Relaxed structures from a DFT study of the fcc Ir(111) / B20 CoSi(001) junction

They can include metastable forms and reference structures, such as a clean host or a free molecule. Learned potentials proposed many of the starting structures, and made any amorphous part.

The stack (Co50Ir75Si50), relaxed in r2SCAN under constraints:
175
Lattice="9.8011 0 0 0.1885 9.7974 0 0 0 34" pbc="T T F"
Ir 8.258 0.409 6.5
Ir 1.083 1.062 6.5
Ir 3.709 1.716 6.5
Ir 6.336 2.369 6.5
Ir 8.962 3.022 6.5
Ir 1.787 3.675 6.5
Ir 4.413 4.328 6.5
Ir 7.039 4.981 6.5
Ir 9.666 5.635 6.5
Ir 2.491 6.288 6.5
Ir 5.117 6.941 6.5
Ir 7.743 7.594 6.5
Ir 0.568 8.247 6.5
Ir 3.194 8.9 6.5
Ir 5.821 9.554 6.5
Ir 4.121 0.197 8.72
Ir 6.747 0.85 8.72
Ir 9.373 1.503 8.72
Ir 2.199 2.156 8.72
Ir 4.825 2.809 8.72
Ir 7.451 3.463 8.72
Ir 0.276 4.116 8.72
Ir 2.902 4.769 8.72
Ir 5.528 5.422 8.72
Ir 8.155 6.075 8.72
Ir 0.98 6.728 8.72
Ir 3.606 7.382 8.72
Ir 6.232 8.035 8.72
Ir 8.858 8.688 8.72
Ir 1.683 9.341 8.72
Ir 2.597 0.629 10.913
Ir 5.228 1.279 10.908
Ir 7.854 1.946 10.916
Ir 0.687 2.596 10.913
Ir 3.308 3.262 10.913
Ir 5.947 3.909 10.913
Ir 8.57 4.556 10.912
Ir 1.39 5.226 10.919
Ir 4.023 5.862 10.917
Ir 6.644 6.518 10.933
Ir 9.278 7.169 10.933
Ir 2.1 7.821 10.934
Ir 4.719 8.473 10.927
Ir 7.345 9.112 10.904
Ir 9.969 9.782 10.914
Ir 8.275 0.403 13.103
Ir 1.083 1.072 13.149
Ir 3.704 1.74 13.098
Ir 6.32 2.375 13.104
Ir 8.981 3.048 13.116
Ir 1.788 3.707 13.12
Ir 4.428 4.35 13.131
Ir 7.085 5.005 13.123
Ir 2.534 6.306 13.142
Ir 5.85 9.552 13.133
Ir 9.677 5.635 13.161
Ir 5.129 6.954 13.169
Ir 7.761 7.611 13.167
Ir 0.612 8.268 13.163
Ir 3.206 8.915 13.17
Ir 4.163 0.254 15.238
Ir 9.331 1.522 15.234
Ir 2.194 2.189 15.287
Ir 4.838 2.799 15.331
Ir 7.42 3.479 15.273
Ir 2.91 4.767 15.346
Ir 1.022 6.696 15.287
Ir 6.777 0.892 15.386
Ir 5.567 5.407 15.372
Ir 6.289 8.018 15.392
Ir 8.905 8.745 15.374
Ir 8.176 6.091 15.459
Ir 1.738 9.365 15.63
Ir 0.283 4.118 15.819
Ir 3.652 7.432 15.808
Si 0.387 7.651 17.334
Si 6.279 9.484 17.339
Si 8.284 3.588 17.426
Co 5.883 3.763 17.367
Si 4.269 5.576 17.363
Co 1.94 5.788 17.427
Co 7.845 7.756 17.434
Si 2.347 1.553 17.484
Co 0.054 1.872 17.482
Co 3.928 9.585 17.503
Si 6.849 5.784 17.792
Si 8.878 9.752 17.948
Si 4.799 1.852 17.961
Si 2.892 7.725 18.141
Co 7.19 1.651 18.18
Co 3.354 3.621 18.216
Si 0.984 3.889 18.157
Co 9.221 5.623 18.2
Co 5.355 7.496 18.235
Co 1.446 9.479 18.316
Co 5.337 0.149 19.504
Co 1.496 2.112 19.549
Co 7.391 4.08 19.46
Si 5.102 4.242 19.528
Co 3.509 6.011 19.529
Co 9.398 8.014 19.509
Si 7.095 8.176 19.548
Si 3.033 0.305 19.63
Si 8.962 2.265 19.561
Si 1.17 6.22 19.563
Si 6.373 2.043 20.321
Si 8.392 5.968 20.318
Si 0.432 0.08 20.392
Co 7.862 0.305 20.428
Co 3.999 2.255 20.432
Si 2.526 4.005 20.363
Co 0.108 4.225 20.41
Co 6.015 6.162 20.431
Si 4.537 7.913 20.351
Co 2.128 8.119 20.46
Co 9.706 1.867 21.712
Si 8.128 3.64 21.73
Co 5.839 3.811 21.688
Co 1.945 5.77 21.699
Si 0.348 7.551 21.749
Co 7.859 7.734 21.69
Si 6.282 9.516 21.742
Co 3.989 9.686 21.724
Si 2.217 1.676 21.762
Si 4.253 5.59 21.753
Co 7.17 1.709 22.607
Si 4.799 1.927 22.561
Co 3.293 3.661 22.615
Si 0.905 3.886 22.558
Co 9.202 5.62 22.603
Si 6.828 5.841 22.555
Co 5.327 7.581 22.613
Si 2.945 7.799 22.573
Co 1.436 9.54 22.619
Si 8.853 9.764 22.563
Co 5.346 0.145 23.893
Si 3.044 0.328 23.938
Co 1.463 2.104 23.893
Si 8.963 2.288 23.938
Co 7.382 4.064 23.893
Si 5.08 4.247 23.938
Co 3.499 6.023 23.893
Si 1.197 6.207 23.938
Co 9.417 7.983 23.893
Si 7.116 8.166 23.938
Si 0.464 0.081 24.758
Co 7.884 0.304 24.808
Si 6.382 2.041 24.758
Co 4.001 2.264 24.808
Si 2.499 4 24.758
Co 0.118 4.223 24.808
Si 8.418 5.96 24.758
Co 6.037 6.183 24.808
Si 4.535 7.919 24.758
Co 2.154 8.142 24.808
Si 2.213 1.675 26.13
Co 9.712 1.859 26.084
Si 8.131 3.635 26.13
Co 5.829 3.818 26.084
Si 4.249 5.594 26.13
Co 1.947 5.778 26.084
Si 0.366 7.554 26.13
Co 7.865 7.737 26.084
Si 6.284 9.513 26.13
Co 3.982 9.697 26.084
Si 4.794 1.922 26.949
Si 0.911 3.882 26.949
Si 6.829 5.841 26.949
Si 2.946 7.801 26.949
Si 8.865 9.76 26.949
Co 7.175 1.699 26.999
Co 3.292 3.659 26.999
Co 9.21 5.618 26.999
Co 5.328 7.578 26.999
Co 1.445 9.537 26.999

The stack (Co50Ir74Si50), relaxed in r2SCAN under constraints:
174
Lattice="9.8011 0 0 0.1885 9.7974 0 0 0 34" pbc="T T F"
Ir 8.258 0.409 6.5
Ir 1.083 1.062 6.5
Ir 3.709 1.716 6.5
Ir 6.336 2.369 6.5
Ir 8.962 3.022 6.5
Ir 1.787 3.675 6.5
Ir 4.413 4.328 6.5
Ir 7.039 4.981 6.5
Ir 9.666 5.635 6.5
Ir 2.491 6.288 6.5
Ir 5.117 6.941 6.5
Ir 7.743 7.594 6.5
Ir 0.568 8.247 6.5
Ir 3.194 8.9 6.5
Ir 5.821 9.554 6.5
Ir 4.121 0.197 8.72
Ir 6.747 0.85 8.72
Ir 9.373 1.503 8.72
Ir 2.199 2.156 8.72
Ir 4.825 2.809 8.72
Ir 7.451 3.463 8.72
Ir 0.276 4.116 8.72
Ir 2.902 4.769 8.72
Ir 5.528 5.422 8.72
Ir 8.155 6.075 8.72
Ir 0.98 6.728 8.72
Ir 3.606 7.382 8.72
Ir 6.232 8.035 8.72
Ir 8.858 8.688 8.72
Ir 1.683 9.341 8.72
Ir 2.599 0.629 10.918
Ir 5.226 1.296 10.91
Ir 7.874 1.943 10.909
Ir 0.69 2.599 10.917
Ir 3.31 3.265 10.913
Ir 5.945 3.899 10.905
Ir 8.564 4.568 10.923
Ir 1.398 5.218 10.927
Ir 4.019 5.869 10.935
Ir 6.648 6.514 10.923
Ir 9.282 7.165 10.925
Ir 2.094 7.827 10.925
Ir 4.711 8.462 10.905
Ir 7.348 9.119 10.901
Ir 9.972 9.778 10.924
Ir 8.271 0.394 13.108
Ir 3.671 1.724 13.101
Ir 6.349 2.383 13.103
Ir 8.99 3.053 13.102
Ir 1.795 3.684 13.143
Ir 4.462 4.34 13.118
Ir 7.789 7.597 13.127
Ir 5.818 9.56 13.078
Ir 1.102 1.063 13.162
Ir 7.049 4.986 13.152
Ir 9.702 5.659 13.16
Ir 2.519 6.354 13.18
Ir 5.13 6.953 13.169
Ir 0.619 8.276 13.172
Ir 3.186 8.922 13.174
Ir 9.303 1.54 15.222
Ir 6.311 8.101 15.244
Ir 4.126 0.243 15.274
Ir 6.727 0.826 15.26
Ir 4.789 2.811 15.284
Ir 2.941 4.74 15.259
Ir 8.195 6.046 15.306
Ir 7.468 3.442 15.432
Ir 0.285 4.107 15.378
Ir 8.937 8.747 15.429
Ir 1.024 6.801 15.459
Ir 3.702 7.379 15.515
Ir 2.171 2.126 15.592
Ir 5.574 5.433 15.657
Co 1.801 9.414 17.082
Co 7.625 1.619 17.332
Si 5.978 3.426 17.299
Si 2.051 5.406 17.305
Si 7.995 7.37 17.273
Si 4.122 9.131 17.348
Si 0.208 1.402 17.369
Co 3.603 3.549 17.363
Co 9.543 5.583 17.376
Co 5.613 7.437 17.428
Si 2.639 1.608 17.936
Si 8.545 3.635 17.864
Si 0.752 7.569 17.872
Si 6.668 9.491 17.883
Si 4.585 5.533 17.97
Co 5.017 1.421 18.065
Co 1.11 3.41 18.126
Co 9.07 9.283 18.143
Co 7.031 5.353 18.153
Co 3.13 7.266 18.208
Si 0.859 0.051 19.428
Co 9.09 1.888 19.4
Si 6.77 2.045 19.442
Co 5.19 3.831 19.42
Co 1.288 5.82 19.438
Co 7.206 7.781 19.425
Co 3.316 9.709 19.4
Si 2.859 4.017 19.481
Si 8.777 6.003 19.472
Si 4.893 7.933 19.524
Si 4.184 1.81 20.226
Si 0.288 3.777 20.249
Co 5.675 0.078 20.33
Co 1.789 2.012 20.297
Co 7.702 3.98 20.324
Si 6.21 5.734 20.255
Si 2.311 7.681 20.294
Co 9.742 7.915 20.342
Si 8.243 9.659 20.256
Co 3.814 5.93 20.361
Si 9.814 1.447 21.639
Co 7.514 1.633 21.602
Si 5.933 3.404 21.649
Co 3.631 3.576 21.599
Co 9.542 5.548 21.602
Si 7.963 7.333 21.65
Co 5.665 7.506 21.62
Co 1.783 9.476 21.607
Si 2.04 5.361 21.66
Si 4.082 9.293 21.651
Co 4.968 1.475 22.51
Si 2.588 1.695 22.456
Co 1.087 3.427 22.508
Si 8.507 3.655 22.459
Co 7.008 5.395 22.512
Si 4.628 5.612 22.474
Co 3.122 7.356 22.52
Si 0.739 7.58 22.47
Co 9.041 9.319 22.514
Si 6.662 9.54 22.465
Si 0.844 0.102 23.841
Co 9.064 1.878 23.795
Si 6.762 2.061 23.841
Co 5.181 3.837 23.795
Si 2.879 4.021 23.841
Co 1.298 5.797 23.795
Si 8.798 5.98 23.841
Co 7.217 7.756 23.795
Si 4.915 7.94 23.841
Co 3.334 9.716 23.795
Co 5.683 0.078 24.711
Si 4.181 1.814 24.66
Co 1.8 2.037 24.711
Si 0.299 3.773 24.66
Co 7.719 3.997 24.711
Si 6.217 5.733 24.66
Co 3.836 5.956 24.711
Si 2.334 7.692 24.66
Co 9.754 7.916 24.711
Si 8.253 9.652 24.66
Si 9.813 1.448 26.032
Co 7.512 1.632 25.987
Si 5.931 3.408 26.032
Co 3.629 3.591 25.987
Si 2.048 5.367 26.032
Co 9.547 5.551 25.987
Si 7.966 7.327 26.032
Co 5.664 7.51 25.987
Si 4.084 9.286 26.032
Co 1.782 9.47 25.987
Co 4.974 1.472 26.902
Si 2.593 1.696 26.852
Co 1.091 3.432 26.902
Si 8.511 3.655 26.852
Co 7.01 5.391 26.902
Si 4.629 5.615 26.852
Co 3.127 7.351 26.902
Si 0.746 7.574 26.852
Co 9.045 9.31 26.902
Si 6.664 9.534 26.852

The stack (Co50Ir74Si50), relaxed in r2SCAN under constraints:
174
Lattice="9.8011 0 0 0.1885 9.7974 0 0 0 34" pbc="T T F"
Ir 8.258 0.409 6.5
Ir 1.083 1.062 6.5
Ir 3.709 1.716 6.5
Ir 6.336 2.369 6.5
Ir 8.962 3.022 6.5
Ir 1.787 3.675 6.5
Ir 4.413 4.328 6.5
Ir 7.039 4.981 6.5
Ir 9.666 5.635 6.5
Ir 2.491 6.288 6.5
Ir 5.117 6.941 6.5
Ir 7.743 7.594 6.5
Ir 0.568 8.247 6.5
Ir 3.194 8.9 6.5
Ir 5.821 9.554 6.5
Ir 4.121 0.197 8.72
Ir 6.747 0.85 8.72
Ir 9.373 1.503 8.72
Ir 2.199 2.156 8.72
Ir 4.825 2.809 8.72
Ir 7.451 3.463 8.72
Ir 0.276 4.116 8.72
Ir 2.902 4.769 8.72
Ir 5.528 5.422 8.72
Ir 8.155 6.075 8.72
Ir 0.98 6.728 8.72
Ir 3.606 7.382 8.72
Ir 6.232 8.035 8.72
Ir 8.858 8.688 8.72
Ir 1.683 9.341 8.72
Ir 2.612 0.649 10.908
Ir 5.251 1.296 10.919
Ir 7.864 1.934 10.917
Ir 0.685 2.611 10.918
Ir 3.322 3.249 10.919
Ir 5.942 3.907 10.928
Ir 8.571 4.552 10.935
Ir 1.396 5.207 10.933
Ir 4.018 5.864 10.919
Ir 6.643 6.508 10.903
Ir 9.264 7.172 10.916
Ir 2.094 7.807 10.898
Ir 4.724 8.47 10.914
Ir 7.338 9.134 10.927
Ir 9.974 9.777 10.911
Ir 8.268 0.431 13.136
Ir 1.09 1.091 13.096
Ir 3.749 1.731 13.124
Ir 1.828 3.69 13.14
Ir 5.155 6.947 13.135
Ir 7.755 7.603 13.113
Ir 0.591 8.251 13.114
Ir 3.199 8.917 13.079
Ir 5.822 9.591 13.148
Ir 6.382 2.359 13.161
Ir 8.942 3 13.156
Ir 4.424 4.339 13.158
Ir 7.048 4.997 13.16
Ir 9.707 5.649 13.159
Ir 2.509 6.302 13.166
Ir 3.663 7.463 15.235
Ir 8.887 8.646 15.194
Ir 4.11 0.219 15.303
Ir 2.192 2.157 15.318
Ir 0.294 4.028 15.27
Ir 1.68 9.377 15.259
Ir 4.84 2.81 15.363
Ir 7.454 3.461 15.416
Ir 5.573 5.416 15.361
Ir 8.185 6.107 15.38
Ir 6.295 8.181 15.418
Ir 1.057 6.721 15.577
Ir 2.936 4.805 15.749
Ir 9.182 1.459 15.881
Si 7.146 0.376 16.484
Co 5.121 1.044 17.319
Si 3.511 2.881 17.33
Si 9.42 4.999 17.297
Si 5.49 6.839 17.301
Co 1.16 3.104 17.393
Co 7.063 5.091 17.404
Si 1.719 8.679 17.44
Co 3.148 6.932 17.473
Co 9.241 8.995 17.483
Si 6.168 3.018 17.619
Si 8.096 7.079 17.929
Si 4.177 8.984 18
Si 0.119 1.219 18.135
Co 8.492 3.025 18.142
Si 2.128 5.051 18.075
Co 6.584 8.765 18.135
Co 2.54 0.95 18.17
Co 4.592 4.794 18.171
Co 0.669 6.813 18.273
Co 6.596 1.412 19.411
Si 4.329 1.571 19.464
Co 2.734 3.343 19.478
Si 0.4 3.557 19.526
Co 8.608 5.348 19.467
Si 6.3 5.495 19.505
Co 4.744 7.27 19.478
Co 0.895 9.241 19.513
Si 8.334 9.451 19.486
Si 2.436 7.437 19.592
Si 7.588 3.29 20.243
Si 1.731 1.341 20.312
Si 3.754 5.242 20.293
Si 9.628 7.218 20.342
Si 5.781 9.187 20.269
Co 9.109 1.572 20.358
Co 5.22 3.488 20.398
Co 1.342 5.455 20.416
Co 7.252 7.431 20.382
Co 3.395 9.391 20.385
Co 5.042 1.144 21.643
Co 7.072 5.059 21.643
Si 7.329 0.977 21.675
Si 3.46 2.919 21.707
Co 1.156 3.1 21.652
Si 9.36 4.884 21.702
Si 5.493 6.845 21.699
Co 3.199 7.015 21.678
Si 1.61 8.806 21.716
Co 9.094 9.002 21.65
Si 0.109 1.217 22.508
Si 6.04 3.173 22.509
Si 2.154 5.132 22.526
Si 8.062 7.098 22.512
Si 4.196 9.057 22.513
Co 2.499 0.992 22.569
Co 8.412 2.954 22.558
Co 4.538 4.913 22.568
Co 0.644 6.874 22.572
Co 6.569 8.84 22.561
Co 6.589 1.397 23.845
Co 2.707 3.356 23.845
Co 8.625 5.316 23.845
Co 4.742 7.275 23.845
Co 0.86 9.234 23.845
Si 4.288 1.58 23.891
Si 0.405 3.539 23.891
Si 6.323 5.499 23.891
Si 2.441 7.458 23.891
Si 8.359 9.418 23.891
Si 1.707 1.333 24.71
Si 7.625 3.292 24.71
Si 3.743 5.252 24.71
Si 9.661 7.211 24.71
Si 5.778 9.171 24.71
Co 9.127 1.556 24.76
Co 5.244 3.515 24.76
Co 1.362 5.475 24.76
Co 7.28 7.434 24.76
Co 3.397 9.394 24.76
Co 5.037 1.151 26.036
Co 1.154 3.11 26.036
Co 7.073 5.07 26.036
Co 3.19 7.029 26.036
Co 9.108 8.989 26.036
Si 7.339 0.967 26.082
Si 3.456 2.927 26.082
Si 9.374 4.886 26.082
Si 5.492 6.846 26.082
Si 1.609 8.805 26.082
Si 0.118 1.214 26.901
Si 6.037 3.174 26.901
Si 2.154 5.133 26.901
Si 8.072 7.093 26.901
Si 4.19 9.052 26.901
Co 2.5 0.991 26.951
Co 8.418 2.951 26.951
Co 4.535 4.91 26.951
Co 0.652 6.87 26.951
Co 6.571 8.829 26.951

The stack (Co49Ir75Si49), relaxed in r2SCAN under constraints:
173
Lattice="9.8011 0 0 0.1885 9.7974 0 0 0 34" pbc="T T F"
Ir 8.258 0.409 6.5
Ir 1.083 1.062 6.5
Ir 3.709 1.716 6.5
Ir 6.336 2.369 6.5
Ir 8.962 3.022 6.5
Ir 1.787 3.675 6.5
Ir 4.413 4.328 6.5
Ir 7.039 4.981 6.5
Ir 9.666 5.635 6.5
Ir 2.491 6.288 6.5
Ir 5.117 6.941 6.5
Ir 7.743 7.594 6.5
Ir 0.568 8.247 6.5
Ir 3.194 8.9 6.5
Ir 5.821 9.554 6.5
Ir 4.121 0.197 8.72
Ir 6.747 0.85 8.72
Ir 9.373 1.503 8.72
Ir 2.199 2.156 8.72
Ir 4.825 2.809 8.72
Ir 7.451 3.463 8.72
Ir 0.276 4.116 8.72
Ir 2.902 4.769 8.72
Ir 5.528 5.422 8.72
Ir 8.155 6.075 8.72
Ir 0.98 6.728 8.72
Ir 3.606 7.382 8.72
Ir 6.232 8.035 8.72
Ir 8.858 8.688 8.72
Ir 1.683 9.341 8.72
Ir 2.608 0.638 10.916
Ir 5.239 1.291 10.905
Ir 7.88 1.938 10.901
Ir 0.693 2.612 10.919
Ir 3.301 3.248 10.906
Ir 5.945 3.897 10.892
Ir 8.571 4.565 10.923
Ir 1.388 5.205 10.94
Ir 4.008 5.868 10.914
Ir 6.655 6.518 10.916
Ir 9.278 7.161 10.939
Ir 2.09 7.818 10.941
Ir 4.715 8.469 10.904
Ir 7.346 9.124 10.92
Ir 9.974 9.782 10.919
Ir 8.272 0.415 13.133
Ir 1.111 1.089 13.125
Ir 3.72 1.724 13.116
Ir 6.384 2.376 13.089
Ir 8.999 3.045 13.114
Ir 4.44 4.35 13.071
Ir 7.046 4.985 13.104
Ir 5.114 6.967 13.118
Ir 3.229 8.915 13.137
Ir 5.825 9.561 13.112
Ir 1.808 3.695 13.204
Ir 9.691 5.642 13.205
Ir 2.491 6.28 13.163
Ir 7.778 7.606 13.151
Ir 0.57 8.257 13.16
Ir 4.885 2.861 15.179
Ir 6.737 0.862 15.272
Ir 9.372 1.526 15.312
Ir 5.537 5.428 15.297
Ir 8.082 6.091 15.342
Ir 6.235 8.052 15.334
Ir 1.695 9.336 15.27
Ir 2.259 2.165 15.427
Ir 7.493 3.527 15.412
Ir 2.989 4.767 15.437
Ir 3.552 7.415 15.4
Ir 8.833 8.721 15.528
Ir 4.141 0.263 15.603
Ir 0.339 4.062 15.633
Ir 0.94 6.763 15.686
Si 6.393 2.463 17.214
Si 0.566 0.527 17.269
Co 3.968 2.665 17.32
Si 1.685 5.167 17.316
Co 6.297 6.549 17.349
Si 4.69 8.348 17.287
Co 8.025 0.779 17.356
Si 8.939 6.558 17.401
Si 9.08 2.872 17.524
Co 2.21 8.348 17.451
Si 5.049 4.667 17.746
Si 7.217 8.608 17.727
Si 3.028 0.666 17.79
Co 7.644 4.58 18.042
Co 5.493 0.521 18.088
Co 1.595 2.487 18.062
Co 3.698 6.417 18.064
Co 9.521 8.529 18.19
Co 5.655 3.024 19.308
Co 9.557 1.122 19.365
Si 7.241 1.255 19.408
Si 3.315 3.236 19.389
Si 9.334 5.106 19.426
Co 7.748 6.93 19.352
Si 5.42 7.07 19.419
Co 3.841 8.871 19.364
Co 1.764 4.946 19.452
Si 1.494 9.041 19.465
Si 6.697 4.904 20.145
Si 2.775 6.869 20.119
Si 4.653 0.983 20.177
Si 0.782 2.947 20.193
Si 8.711 8.835 20.235
Co 2.263 1.18 20.284
Co 8.181 3.174 20.285
Co 4.301 5.114 20.27
Co 0.405 7.065 20.322
Co 6.332 9.02 20.293
Co 7.999 0.818 21.544
Co 4.125 2.759 21.522
Co 6.163 6.665 21.548
Si 0.499 0.63 21.598
Si 6.41 2.592 21.581
Si 2.557 4.539 21.628
Co 0.247 4.723 21.578
Si 8.448 6.491 21.604
Si 4.574 8.448 21.6
Co 2.284 8.629 21.563
Si 3.087 0.871 22.405
Si 8.998 2.833 22.409
Si 5.121 4.789 22.403
Si 1.244 6.755 22.419
Si 7.148 8.713 22.414
Co 5.463 0.658 22.459
Co 1.583 2.607 22.466
Co 7.496 4.568 22.462
Co 3.621 6.53 22.466
Co 9.533 8.499 22.466
Co 9.557 1.053 23.743
Co 5.674 3.012 23.743
Co 1.791 4.972 23.743
Co 7.709 6.931 23.743
Co 3.827 8.891 23.743
Si 7.255 1.236 23.789
Si 3.372 3.196 23.789
Si 9.29 5.155 23.789
Si 5.408 7.115 23.789
Si 1.525 9.074 23.789
Si 4.674 0.989 24.608
Si 0.791 2.948 24.608
Si 6.71 4.908 24.608
Si 2.827 6.867 24.608
Si 8.745 8.827 24.608
Co 2.293 1.212 24.659
Co 8.211 3.172 24.659
Co 4.329 5.131 24.659
Co 0.446 7.091 24.659
Co 6.364 9.05 24.659
Co 8.004 0.807 25.934
Co 4.122 2.766 25.934
Co 0.239 4.726 25.934
Co 6.157 6.685 25.934
Co 2.274 8.645 25.934
Si 0.505 0.624 25.98
Si 6.423 2.583 25.98
Si 2.541 4.543 25.98
Si 8.459 6.502 25.98
Si 4.576 8.461 25.98
Co 5.467 0.648 26.85
Si 3.086 0.871 26.8
Co 1.584 2.607 26.85
Si 9.004 2.83 26.8
Co 7.502 4.567 26.85
Si 5.121 4.79 26.8
Co 3.62 6.526 26.85
Si 1.239 6.749 26.8
Co 9.538 8.485 26.85
Si 7.157 8.709 26.8

The stack (Co50Ir74Si50), relaxed in r2SCAN under constraints:
174
Lattice="9.8011 0 0 0.1885 9.7974 0 0 0 34" pbc="T T F"
Ir 8.258 0.409 6.5
Ir 1.083 1.062 6.5
Ir 3.709 1.716 6.5
Ir 6.336 2.369 6.5
Ir 8.962 3.022 6.5
Ir 1.787 3.675 6.5
Ir 4.413 4.328 6.5
Ir 7.039 4.981 6.5
Ir 9.666 5.635 6.5
Ir 2.491 6.288 6.5
Ir 5.117 6.941 6.5
Ir 7.743 7.594 6.5
Ir 0.568 8.247 6.5
Ir 3.194 8.9 6.5
Ir 5.821 9.554 6.5
Ir 4.121 0.197 8.72
Ir 6.747 0.85 8.72
Ir 9.373 1.503 8.72
Ir 2.199 2.156 8.72
Ir 4.825 2.809 8.72
Ir 7.451 3.463 8.72
Ir 0.276 4.116 8.72
Ir 2.902 4.769 8.72
Ir 5.528 5.422 8.72
Ir 8.155 6.075 8.72
Ir 0.98 6.728 8.72
Ir 3.606 7.382 8.72
Ir 6.232 8.035 8.72
Ir 8.858 8.688 8.72
Ir 1.683 9.341 8.72
Ir 2.617 0.634 10.915
Ir 5.238 1.292 10.929
Ir 7.869 1.942 10.935
Ir 0.692 2.593 10.934
Ir 3.313 3.247 10.925
Ir 5.935 3.893 10.902
Ir 8.559 4.556 10.914
Ir 1.378 5.2 10.915
Ir 4.006 5.853 10.907
Ir 6.637 6.523 10.919
Ir 9.269 7.168 10.917
Ir 2.09 7.833 10.913
Ir 4.726 8.479 10.907
Ir 7.351 9.13 10.911
Ir 9.973 9.796 10.918
Ir 1.135 1.08 13.143
Ir 4.442 4.328 13.133
Ir 7.051 4.972 13.102
Ir 9.664 5.641 13.147
Ir 2.484 6.318 13.099
Ir 5.102 6.949 13.1
Ir 7.76 7.646 13.132
Ir 0.57 8.28 13.121
Ir 3.22 8.924 13.131
Ir 5.887 9.591 13.134
Ir 8.257 0.426 13.155
Ir 3.745 1.726 13.179
Ir 6.351 2.381 13.168
Ir 8.991 3.029 13.181
Ir 1.797 3.686 13.165
Ir 2.938 4.825 15.233
Ir 8.108 6.084 15.233
Ir 4.188 0.193 15.34
Ir 9.395 1.451 15.266
Ir 0.985 6.753 15.286
Ir 3.635 7.368 15.341
Ir 6.208 8.071 15.255
Ir 1.704 9.34 15.333
Ir 4.882 2.787 15.36
Ir 7.491 3.498 15.366
Ir 5.567 5.47 15.382
Ir 0.326 4.104 15.603
Ir 2.259 2.189 15.781
Ir 8.894 8.668 15.793
Si 2.867 0.326 17.336
Si 8.737 2.354 17.307
Si 4.863 4.226 17.309
Co 0.511 0.507 17.404
Co 6.409 2.453 17.37
Si 7.074 8.18 17.397
Co 4.693 8.352 17.356
Co 2.517 4.328 17.49
Si 1.129 6.089 17.476
Co 8.64 6.429 17.466
Si 7.482 4.482 17.858
Si 3.6 6.406 17.887
Si 5.424 0.545 17.98
Si 1.463 2.46 18.101
Co 5.988 6.187 18.136
Co 7.817 0.364 18.245
Co 3.924 2.254 18.219
Co 2.144 8.161 18.191
Si 9.558 8.427 18.153
Co 9.827 4.21 18.284
Co 2.096 0.753 19.506
Co 7.979 2.757 19.479
Si 5.691 2.915 19.511
Co 4.123 4.696 19.469
Co 0.278 6.645 19.533
Si 7.744 6.796 19.54
Co 6.185 8.594 19.471
Si 3.88 8.773 19.516
Si 9.572 0.96 19.556
Si 1.812 4.841 19.607
Si 6.992 0.703 20.33
Si 3.122 2.657 20.329
Si 5.158 6.575 20.294
Si 1.31 8.541 20.343
Co 4.612 0.905 20.398
Co 0.72 2.86 20.44
Si 9.011 4.612 20.366
Co 6.641 4.834 20.403
Co 2.782 6.79 20.413
Co 8.695 8.749 20.409
Si 2.847 0.328 21.73
Co 0.541 0.51 21.685
Si 8.742 2.292 21.73
Co 6.449 2.477 21.669
Si 4.873 4.255 21.716
Co 2.583 4.426 21.701
Si 1 6.211 21.743
Co 8.489 6.397 21.693
Si 6.911 8.168 21.721
Co 4.619 8.346 21.671
Si 5.418 0.579 22.535
Si 7.445 4.5 22.542
Si 3.581 6.462 22.541
Si 9.491 8.421 22.545
Co 7.795 0.36 22.588
Co 3.921 2.318 22.589
Si 1.538 2.537 22.553
Co 9.83 4.277 22.599
Co 5.952 6.239 22.587
Co 2.076 8.197 22.596
Co 2.093 0.761 23.873
Si 9.592 0.944 23.919
Co 8.011 2.72 23.873
Si 5.709 2.904 23.919
Co 4.128 4.68 23.873
Si 1.827 4.863 23.919
Co 0.246 6.639 23.873
Si 7.745 6.823 23.919
Co 6.164 8.599 23.873
Si 3.862 8.782 23.919
Si 7.011 0.697 24.738
Si 3.129 2.657 24.738
Si 9.047 4.616 24.738
Si 5.164 6.576 24.738
Si 1.281 8.535 24.738
Co 4.63 0.92 24.789
Co 0.748 2.88 24.789
Co 6.666 4.839 24.789
Co 2.783 6.799 24.789
Co 8.702 8.758 24.789
Si 2.842 0.332 26.11
Co 0.54 0.515 26.065
Si 8.761 2.291 26.11
Co 6.459 2.474 26.065
Si 4.878 4.251 26.11
Co 2.576 4.434 26.065
Si 0.995 6.21 26.11
Co 8.494 6.393 26.065
Si 6.913 8.17 26.11
Co 4.612 8.353 26.065
Si 5.423 0.579 26.93
Si 1.54 2.538 26.93
Si 7.458 4.498 26.93
Si 3.576 6.457 26.93
Si 9.494 8.417 26.93
Co 7.804 0.356 26.98
Co 3.921 2.315 26.98
Co 9.84 4.275 26.98
Co 5.957 6.234 26.98
Co 2.074 8.194 26.98
